Relaxed structures from a DFT study of the reaction SiMe3(NMe2) → SiMe3* + NMe2* (dissociative adsorption) on bare InAs(110)

They can include metastable forms and reference structures, such as a clean host or a free molecule. Learned potentials proposed many of the starting structures, and made any amorphous part.

A slab (As30C5H15In30NSi), relaxed in r2SCAN+rVV10 with the first 24 atoms held:
82
Lattice="12.9027 0 0 0 12.1648 0 0 0 27.5" pbc="T T F"
As 2.15 1.718 6.001
As 6.451 1.719 6
As 10.752 1.718 6.001
As 2.151 7.801 6
As 6.451 7.801 6
As 10.752 7.801 6
In 0 0.429 6.723
In 4.301 0.43 6.723
In 8.601 0.43 6.723
In 0 6.512 6.723
In 4.301 6.512 6.723
In 8.602 6.512 6.723
In 2.15 3.001 8.326
In 6.451 3 8.326
In 10.753 3.001 8.326
In 2.151 9.083 8.326
In 6.451 9.083 8.326
In 10.752 9.083 8.326
As 0 4.536 8.421
As 4.301 4.535 8.42
As 8.602 4.535 8.42
As 0 10.617 8.421
As 4.301 10.618 8.421
As 8.602 10.618 8.421
In 0.007 0.027 10.544
In 4.309 0.021 10.548
In 8.599 0.02 10.544
As 2.145 7.599 10.547
As 6.456 7.595 10.542
As 10.742 7.595 10.536
As 2.158 1.571 10.567
As 6.459 1.579 10.58
As 10.749 1.571 10.575
In 8.598 6.031 10.621
In 4.301 6.058 10.573
In 12.895 6.056 10.574
As 0.007 10.607 12.641
As 4.305 10.578 12.636
As 8.6 10.589 12.641
As 4.313 4.529 12.737
As 12.885 4.534 12.743
In 10.757 9.082 12.725
In 2.145 3.013 12.814
In 6.488 3.015 12.841
In 10.707 3.016 12.824
In 2.15 9.075 12.754
In 6.464 9.052 12.753
As 8.603 4.619 12.862
In 4.245 0.353 14.342
In -0.001 0.381 14.357
In 8.581 0.358 14.361
In 4.311 6.54 14.395
In 0.014 6.567 14.378
In 8.648 6.505 14.774
As 6.401 1.587 15.092
As 10.739 1.624 15.102
As 2.134 1.673 15.114
As 2.167 7.835 15.108
As 6.424 7.881 15.105
As 10.828 7.943 15.077
H 8.508 3.533 15.785
H 10.651 4.555 16.059
H 7.037 4.312 16.382
C 8.072 4.076 16.625
N 8.842 5.316 16.859
C 10.274 4.969 16.998
H 10.855 5.858 17.247
H 8.09 3.408 17.494
H 5.912 6.425 17.509
H 8.337 8.512 17.459
H 10.418 4.21 17.773
H 9.901 8.05 18.133
Si 8.251 6.195 18.333
C 8.821 7.96 18.266
C 6.398 6.057 18.414
H 6.07 5.032 18.596
H 6.04 6.671 19.245
H 8.559 8.449 19.209
H 8.785 4.274 19.841
C 8.98 5.349 19.832
H 10.058 5.498 19.917
H 8.519 5.769 20.729

A slab (As30C5H15In30NSi), relaxed in r2SCAN+rVV10 with the first 24 atoms held:
82
Lattice="12.9027 0 0 0 12.1648 0 0 0 27.5" pbc="T T F"
As 2.15 1.718 6.001
As 6.451 1.719 6
As 10.752 1.718 6.001
As 2.151 7.801 6
As 6.451 7.801 6
As 10.752 7.801 6
In 0 0.429 6.723
In 4.301 0.43 6.723
In 8.601 0.43 6.723
In 0 6.512 6.723
In 4.301 6.512 6.723
In 8.602 6.512 6.723
In 2.15 3.001 8.326
In 6.451 3 8.326
In 10.753 3.001 8.326
In 2.151 9.083 8.326
In 6.451 9.083 8.326
In 10.752 9.083 8.326
As 0 4.536 8.421
As 4.301 4.535 8.42
As 8.602 4.535 8.42
As 0 10.617 8.421
As 4.301 10.618 8.421
As 8.602 10.618 8.421
In 4.294 0.027 10.544
In 8.603 0.019 10.545
In 12.896 0.021 10.547
As 2.156 7.599 10.547
As 6.461 7.594 10.537
As 10.747 7.596 10.541
As 2.144 1.571 10.567
As 6.454 1.571 10.575
As 10.745 1.577 10.579
In 8.606 6.032 10.619
In 4.308 6.055 10.573
In 12.901 6.058 10.575
As 4.295 10.609 12.644
As 8.601 10.588 12.642
As 12.9 10.578 12.633
As 4.318 4.534 12.743
As 12.889 4.529 12.741
In 6.445 9.079 12.727
In 2.154 3.013 12.814
In 6.495 3.016 12.824
In 10.717 3.01 12.841
In 2.152 9.077 12.753
In 10.739 9.054 12.752
As 8.603 4.613 12.858
In 0.056 0.35 14.342
In 4.302 0.385 14.361
In 8.619 0.353 14.366
In 12.893 6.545 14.394
In 4.288 6.564 14.381
In 8.562 6.504 14.758
As 6.464 1.629 15.105
As 10.802 1.581 15.092
As 2.164 1.673 15.115
As 2.136 7.837 15.106
As 6.379 7.935 15.078
As 10.781 7.884 15.101
H 8.653 3.513 15.844
H 6.571 4.59 16.152
H 10.173 4.294 16.286
C 9.159 4.088 16.622
N 8.42 5.346 16.858
C 6.992 5.017 17.066
H 6.43 5.915 17.324
H 11.365 5.652 17.447
H 8.811 8.575 17.397
H 9.205 3.46 17.521
H 6.876 4.273 17.861
H 11.349 7.233 18.199
H 7.326 8.048 18.193
C 8.415 8.005 18.239
C 10.943 6.223 18.273
Si 9.073 6.267 18.28
H 11.308 5.776 19.2
H 8.729 8.51 19.158
H 8.714 4.348 19.844
C 8.457 5.409 19.824
H 7.378 5.499 19.957
H 8.934 5.872 20.692

A slab (As30C5H15In30NSi), relaxed in r2SCAN+rVV10 with the first 24 atoms held:
82
Lattice="12.9027 0 0 0 12.1648 0 0 0 27.5" pbc="T T F"
As 2.15 1.718 6.001
As 6.451 1.719 6
As 10.752 1.718 6.001
As 2.151 7.801 6
As 6.451 7.801 6
As 10.752 7.801 6
In 0 0.429 6.723
In 4.301 0.43 6.723
In 8.601 0.43 6.723
In 0 6.512 6.723
In 4.301 6.512 6.723
In 8.602 6.512 6.723
In 2.15 3.001 8.326
In 6.451 3 8.326
In 10.753 3.001 8.326
In 2.151 9.083 8.326
In 6.451 9.083 8.326
In 10.752 9.083 8.326
As 0 4.536 8.421
As 4.301 4.535 8.42
As 8.602 4.535 8.42
As 0 10.617 8.421
As 4.301 10.618 8.421
As 8.602 10.618 8.421
In 4.29 0.028 10.544
In 8.606 0.027 10.538
As 2.155 7.6 10.549
As 6.462 7.593 10.535
As 10.749 7.586 10.536
In 12.893 0.021 10.551
As 2.14 1.574 10.571
As 6.451 1.571 10.575
As 10.746 1.584 10.582
In 8.603 6.026 10.628
In 0.002 6.054 10.577
In 4.308 6.055 10.57
As 4.295 10.602 12.637
As 8.616 10.583 12.619
As 12.895 10.581 12.641
As 4.322 4.538 12.738
As 12.887 4.531 12.746
In 10.743 9.04 12.745
In 6.457 9.087 12.717
In 2.158 3.019 12.819
In 6.497 3.009 12.827
In 10.711 3.016 12.846
In 2.146 9.078 12.755
As 8.594 4.619 12.88
In 0.056 0.358 14.349
In 8.64 0.333 14.35
In 4.306 0.373 14.356
In 12.874 6.546 14.402
In 4.277 6.576 14.369
In 8.522 6.503 14.799
As 6.484 1.593 15.092
As 10.797 1.587 15.097
As 2.175 1.671 15.116
As 2.122 7.838 15.108
As 10.757 7.886 15.105
As 6.363 7.965 15.071
H 5.907 4.638 15.756
H 8.384 3.502 16.133
H 10.001 4.224 16.069
C 9.108 4.104 16.687
C 5.594 4.724 16.798
H 4.767 5.44 16.865
N 8.539 5.431 17.008
H 5.212 3.744 17.091
H 10.498 6.147 17.343
H 9.401 3.557 17.589
C 9.523 6.168 17.832
Si 6.98 5.281 17.923
H 9.225 7.209 17.947
H 6.632 7.745 17.999
C 6.611 6.923 18.716
H 7.327 2.986 18.821
H 9.63 5.71 18.823
H 5.603 6.886 19.138
C 7.215 3.985 19.248
H 7.3 7.151 19.531
H 6.321 3.97 19.877
H 8.068 4.179 19.901

A slab (As30C5H15In30NSi), relaxed in r2SCAN+rVV10 with the first 24 atoms held:
82
Lattice="12.9027 0 0 0 12.1648 0 0 0 27.5" pbc="T T F"
As 2.15 1.718 6.001
As 6.451 1.719 6
As 10.752 1.718 6.001
As 2.15 7.801 6
As 6.451 7.801 6
As 10.752 7.801 6
In 0 0.429 6.724
In 4.301 0.43 6.723
In 8.601 0.43 6.723
In 0 6.512 6.722
In 4.301 6.512 6.723
In 8.602 6.512 6.723
In 2.15 3.001 8.326
In 6.451 3 8.326
In 10.753 3.001 8.326
In 2.151 9.083 8.326
In 6.451 9.083 8.326
In 10.752 9.083 8.326
As 0 4.536 8.421
As 4.301 4.535 8.42
As 8.602 4.535 8.42
As 0 10.617 8.421
As 4.301 10.618 8.421
As 8.602 10.618 8.421
As 2.16 1.513 10.537
As 6.447 1.512 10.541
As 10.759 1.516 10.547
In 4.304 6.102 10.545
In 8.594 6.104 10.547
In 12.896 6.109 10.545
As 2.154 7.653 10.575
As 6.444 7.661 10.58
As 10.745 7.653 10.567
In 0.009 12.137 10.575
In 4.305 12.114 10.622
In 8.602 12.14 10.574
As 4.303 4.506 12.642
As 8.6 4.497 12.635
As 12.896 4.526 12.643
In 2.145 2.999 12.725
As 0.019 10.615 12.744
As 8.59 10.61 12.738
In 6.441 2.971 12.751
In 10.754 2.994 12.752
In 2.197 9.097 12.824
In 6.415 9.095 12.842
In 10.758 9.095 12.813
As 4.301 10.7 12.863
In 8.659 6.435 14.343
In 8.591 0.457 14.393
In 12.887 0.484 14.378
In 4.324 6.437 14.365
In 0.003 6.465 14.36
In 4.256 0.424 14.771
As 6.48 1.8 15.102
As 10.734 1.754 15.105
As 2.074 1.858 15.077
As 2.166 7.706 15.103
As 6.503 7.668 15.094
As 10.769 7.756 15.114
H 4.408 9.62 15.793
H 2.262 10.64 16.061
H 5.879 10.409 16.38
C 4.845 10.17 16.628
N 4.07 11.406 16.86
C 2.64 11.052 17.001
H 2.056 11.937 17.256
H 6.999 0.396 17.531
H 4.571 2.449 17.455
H 4.835 9.505 17.501
H 2.501 10.288 17.773
H 3.002 1.979 18.112
Si 4.655 0.129 18.331
C 4.08 1.893 18.257
C 6.509 12.163 18.421
H 6.842 11.135 18.575
H 4.329 2.383 19.202
H 6.855 0.588 19.274
H 4.122 10.376 19.844
C 3.924 11.451 19.83
H 2.845 11.596 19.912
H 4.38 11.874 20.729

A slab (As30C5H15In30NSi), relaxed in r2SCAN+rVV10 with the first 24 atoms held:
82
Lattice="12.9027 0 0 0 12.1648 0 0 0 27.5" pbc="T T F"
As 2.15 1.718 6.001
As 6.451 1.719 6
As 10.752 1.718 6.001
As 2.151 7.801 6
As 6.451 7.801 6
As 10.752 7.801 6
In 0 0.429 6.723
In 4.301 0.43 6.723
In 8.601 0.43 6.723
In 0 6.512 6.723
In 4.301 6.512 6.723
In 8.602 6.512 6.723
In 2.15 3.001 8.326
In 6.451 3 8.326
In 10.753 3.001 8.326
In 2.151 9.083 8.326
In 6.451 9.083 8.326
In 10.752 9.083 8.326
As 0 4.536 8.421
As 4.301 4.535 8.42
As 8.602 4.535 8.42
As 0 10.617 8.421
As 4.301 10.618 8.421
As 8.602 10.618 8.421
As 2.157 1.532 10.547
As 6.445 1.528 10.547
In 8.61 0 10.557
As 10.765 1.539 10.562
In 4.296 6.086 10.561
In 8.596 6.093 10.551
In 12.899 6.076 10.562
As 2.142 7.631 10.562
As 6.443 7.643 10.571
As 10.756 7.628 10.554
In 0.01 12.148 10.573
In 4.294 12.132 10.605
In 6.439 3.06 12.706
As 0.024 4.53 12.696
As 4.276 4.544 12.714
As 8.62 4.532 12.675
As 0.017 10.618 12.728
As 8.605 10.564 12.665
In 2.159 2.952 12.784
In 10.77 3.01 12.78
In 2.194 9.094 12.788
In 6.39 9.102 12.811
In 10.782 9.068 12.79
As 4.285 10.686 12.795
In 8.74 0.339 14.357
In 0.003 0.443 14.414
In 0.033 6.506 14.392
In 4.311 6.528 14.406
In 8.644 6.506 14.368
As 6.394 1.414 14.782
In 4.02 0.089 14.943
As 10.755 1.734 15.133
As 2.062 1.819 15.139
As 2.165 7.814 15.128
As 6.492 7.772 15.099
As 10.782 7.79 15.12
H 7.205 4.814 15.952
H 8.69 3.832 16.116
H 6.115 10.635 16.523
H 4.441 3.736 16.625
C 7.737 4.095 16.582
Si 6.645 2.591 16.823
H 4.862 9.458 16.943
N 4.236 11.499 16.874
C 5.222 10.483 17.138
C 4.947 3.127 17.38
H 7.94 4.578 17.542
H 2.58 10.306 17.52
H 2.3 12.062 17.462
H 4.319 2.255 17.578
H 8.416 1.114 17.746
C 3.049 11.294 17.675
C 7.405 1.403 18.043
H 6.793 0.504 18.13
H 5.536 10.508 18.195
H 5.021 3.717 18.298
H 3.297 11.362 18.746
H 7.469 1.868 19.031

A slab (As30C5H15In30NSi), relaxed in r2SCAN+rVV10 with the first 24 atoms held:
82
Lattice="12.9027 0 0 0 12.1648 0 0 0 27.5" pbc="T T F"
As 2.15 1.718 6.001
As 6.451 1.719 6
As 10.752 1.718 6.001
As 2.151 7.801 6
As 6.451 7.801 6
As 10.752 7.801 6
In 0 0.429 6.723
In 4.301 0.43 6.723
In 8.601 0.43 6.723
In 0 6.512 6.723
In 4.301 6.512 6.723
In 8.602 6.512 6.723
In 2.15 3.001 8.326
In 6.451 3 8.326
In 10.753 3.001 8.326
In 2.151 9.083 8.326
In 6.451 9.083 8.326
In 10.752 9.083 8.326
As 0 4.536 8.421
As 4.301 4.535 8.42
As 8.602 4.535 8.42
As 0 10.617 8.421
As 4.301 10.618 8.421
As 8.602 10.618 8.421
As 2.157 1.531 10.546
As 6.444 1.526 10.546
In 8.61 -0.001 10.558
As 10.765 1.539 10.562
In 4.296 6.087 10.561
In 8.596 6.093 10.551
In 12.898 6.076 10.562
As 2.142 7.631 10.562
As 6.443 7.644 10.571
As 10.755 7.629 10.555
In 0.009 12.147 10.573
In 4.293 12.131 10.606
In 6.435 3.057 12.704
As 0.022 4.529 12.695
As 4.275 4.544 12.713
As 8.618 4.529 12.674
As 0.017 10.617 12.728
As 8.604 10.565 12.668
In 2.158 2.953 12.781
In 10.768 3.009 12.78
In 2.194 9.093 12.789
In 6.39 9.102 12.812
In 10.781 9.068 12.791
As 4.285 10.686 12.797
In 8.738 0.34 14.362
In 0.002 0.442 14.413
In 0.033 6.504 14.39
In 4.313 6.526 14.407
In 8.646 6.504 14.365
As 6.39 1.414 14.783
In 4.015 0.091 14.944
As 10.755 1.733 15.135
As 2.058 1.822 15.136
As 2.165 7.811 15.128
As 6.494 7.77 15.1
As 10.782 7.788 15.12
H 7.251 4.807 15.934
H 8.713 3.798 16.138
H 4.453 3.8 16.522
H 6.095 10.621 16.532
C 7.756 4.084 16.582
Si 6.621 2.611 16.813
H 4.825 9.449 16.912
N 4.219 11.498 16.875
C 5.193 10.467 17.132
C 4.925 3.21 17.312
H 4.267 2.367 17.532
H 7.949 4.574 17.541
H 2.54 10.319 17.483
H 2.29 12.081 17.467
C 3.024 11.294 17.665
H 8.314 1.087 17.806
C 7.308 1.419 18.071
H 6.659 0.545 18.153
H 4.996 3.836 18.207
H 5.493 10.469 18.193
H 3.267 11.334 18.738
H 7.363 1.897 19.054

A slab (As30C5H15In30NSi), relaxed in r2SCAN+rVV10 with the first 24 atoms held:
82
Lattice="12.9027 0 0 0 12.1648 0 0 0 27.5" pbc="T T F"
As 2.15 1.718 6.001
As 6.451 1.719 6
As 10.752 1.718 6.001
As 2.151 7.801 6
As 6.451 7.801 6
As 10.752 7.801 6
In 0 0.429 6.723
In 4.301 0.43 6.723
In 8.601 0.43 6.723
In 0 6.512 6.723
In 4.301 6.512 6.723
In 8.602 6.512 6.723
In 2.15 3.001 8.326
In 6.451 3 8.326
In 10.753 3.001 8.326
In 2.151 9.083 8.326
In 6.451 9.083 8.326
In 10.752 9.083 8.326
As 0 4.536 8.421
As 4.301 4.535 8.42
As 8.602 4.535 8.42
As 0 10.617 8.421
As 4.301 10.618 8.421
As 8.602 10.618 8.421
As 2.155 1.532 10.546
As 6.443 1.526 10.549
In 8.608 0 10.56
As 10.761 1.54 10.562
In 4.299 6.089 10.554
In 8.594 6.087 10.558
In 12.898 6.078 10.562
As 2.144 7.63 10.56
As 6.447 7.645 10.573
As 10.751 7.628 10.557
In 4.292 12.131 10.603
In 0.006 12.15 10.57
In 6.427 3.043 12.718
As 0.022 4.529 12.694
As 4.275 4.545 12.694
As 8.609 4.524 12.692
As 0.02 10.61 12.717
As 8.6 10.585 12.682
In 2.162 2.956 12.781
In 10.769 3.011 12.78
In 2.197 9.089 12.787
In 6.399 9.1 12.816
In 10.772 9.078 12.789
As 4.291 10.681 12.79
In 0.015 0.432 14.399
In 8.747 0.353 14.39
In 0.016 6.506 14.385
In 4.287 6.518 14.401
In 8.623 6.518 14.365
As 6.394 1.422 14.828
In 4.019 0.074 14.941
As 10.784 1.732 15.131
As 2.069 1.812 15.131
As 2.148 7.809 15.126
As 6.471 7.767 15.106
As 10.767 7.793 15.114
H 8.364 4.15 15.909
H 5.388 4.736 15.949
H 4.156 3.539 16.425
H 6.089 10.699 16.623
C 5.113 3.988 16.7
Si 6.516 2.751 16.792
N 4.131 11.419 16.847
C 8.123 3.705 16.88
H 4.908 9.438 17.006
H 8.969 3.076 17.159
C 5.177 10.492 17.193
H 2.131 11.853 17.313
H 2.528 10.122 17.405
H 8.033 4.51 17.616
C 2.916 11.14 17.579
H 4.996 4.507 17.656
H 5.403 1.011 18.131
C 6.319 1.598 18.24
H 7.159 0.903 18.308
H 5.43 10.57 18.264
H 3.092 11.236 18.662
H 6.274 2.167 19.173

A slab (As30C5H15In30NSi), relaxed in r2SCAN+rVV10 with the first 24 atoms held:
82
Lattice="12.9027 0 0 0 12.1648 0 0 0 27.5" pbc="T T F"
As 2.15 1.718 6.001
As 6.451 1.719 6
As 10.752 1.718 6.001
As 2.15 7.801 6
As 6.451 7.801 6
As 10.752 7.801 6
In 0 0.429 6.724
In 4.301 0.43 6.723
In 8.601 0.43 6.723
In 0 6.512 6.722
In 4.301 6.512 6.723
In 8.602 6.512 6.723
In 2.15 3.001 8.326
In 6.451 3 8.326
In 10.753 3.001 8.326
In 2.151 9.083 8.326
In 6.451 9.083 8.326
In 10.752 9.083 8.326
As 0 4.536 8.421
As 4.301 4.535 8.42
As 8.602 4.535 8.42
As 0 10.617 8.421
As 4.301 10.618 8.421
As 8.602 10.618 8.421
As 2.157 1.531 10.545
As 6.444 1.527 10.546
In 8.61 0 10.559
As 10.764 1.538 10.562
In 4.296 6.087 10.561
In 8.596 6.092 10.552
In 12.898 6.076 10.562
As 2.142 7.631 10.561
As 6.443 7.643 10.571
As 10.755 7.628 10.555
In 0.009 12.147 10.573
In 4.293 12.131 10.606
In 6.435 3.058 12.705
As 0.022 4.53 12.695
As 4.274 4.544 12.712
As 8.618 4.528 12.676
As 0.017 10.617 12.728
As 8.604 10.565 12.668
In 2.157 2.953 12.78
In 10.769 3.008 12.78
In 2.194 9.092 12.788
In 6.39 9.101 12.812
In 10.781 9.068 12.79
As 4.285 10.685 12.796
In 8.738 0.34 14.362
In 0.003 0.442 14.414
In 0.033 6.505 14.391
In 4.312 6.526 14.407
In 8.646 6.504 14.365
As 6.39 1.414 14.783
In 4.016 0.088 14.943
As 10.755 1.733 15.135
As 2.06 1.821 15.134
As 2.165 7.811 15.127
As 6.494 7.768 15.1
As 10.782 7.789 15.12
H 7.246 4.812 15.963
H 8.709 3.799 16.145
H 6.091 10.616 16.537
H 4.455 3.797 16.556
C 7.755 4.078 16.597
Si 6.623 2.601 16.819
H 4.819 9.446 16.917
N 4.214 11.495 16.874
C 5.187 10.464 17.136
C 4.927 3.187 17.331
H 4.269 2.339 17.531
H 2.534 10.313 17.475
H 2.282 12.074 17.458
H 7.953 4.554 17.562
C 3.016 11.289 17.659
H 8.327 1.077 17.793
H 6.676 0.519 18.133
C 7.319 1.399 18.063
H 4.998 3.791 18.241
H 5.485 10.469 18.197
H 3.255 11.329 18.733
H 7.371 1.864 19.052
